Relaxed structures from a DFT study of the gas-phase ligand exchange IrH(CO)4 + Al(CH3)3 → Ir(CH3)(CO)4 + AlH(CH3)2

They can include metastable forms and fragments. Learned potentials proposed many of the starting structures.

A free molecule (5 C, 3 H, 1 Ir and 4 O atoms, singlet), relaxed in ωB97X-D3(BJ):
13
pbc="F F F"
Ir -0.462 0.185 0.04
C 1.542 -0.618 -0.133
H 1.889 -0.584 -1.175
H 1.576 -1.664 0.202
H 2.25 -0.042 0.479
C -0.932 -1.246 -1.192
O -1.147 -2.103 -1.914
C -0.254 -0.226 1.931
O -0.074 -0.489 3.026
C 0.339 1.813 -0.667
O 0.864 2.735 -1.083
C -2.27 0.909 0.197
O -3.322 1.33 0.289
